Relaxed surfaces of Nb5Tc3O23 (R3)

Miller indices refer to the conventional cell with roughly a = 5.5 Å, c = 53.8 Å. A slab's termination, or an adsorbate's site, needn't be the most stable one. Unless it was free, the lattice is the bulk crystal's, which may come from another functional.

A (0001) slab (5 Nb, 23 O and 3 Tc atoms), relaxed in r2SCAN with the first 19 atoms held:
31
Lattice="5.4534 0 0 -2.7267 4.7228 0 0 0 33.1127" pbc="T T F"
O 1.145 2.038 12.034
O -1.535 2.712 12.034
O 0.389 4.696 12.034
Nb 0 3.149 13.333
O -0.394 1.574 14.328
O 1.561 3.594 14.328
O -1.167 4.278 14.328
Nb 0 0 15.335
O 3.923 0.445 16.622
O 1.151 1.103 16.622
O 3.107 3.175 16.622
Nb 2.727 1.574 17.399
O -1.179 2.168 18.929
O 1.439 2.618 18.929
O -0.26 4.66 18.929
Tc 0 3.149 19.724
O 0.243 1.629 21.072
O -1.437 3.698 21.072
O 1.194 4.118 21.072
O 0 0 7.434
Tc 0 0 9.106
O 1.564 0.473 9.663
O 4.262 1.118 9.663
O 2.355 3.132 9.663
Nb 2.727 1.574 11.267
Nb 0 0 21.84
O 1.494 0.51 23.456
O 4.265 1.038 23.456
O 2.422 3.174 23.456
Tc 2.727 1.574 24.021
O 2.727 1.574 25.693
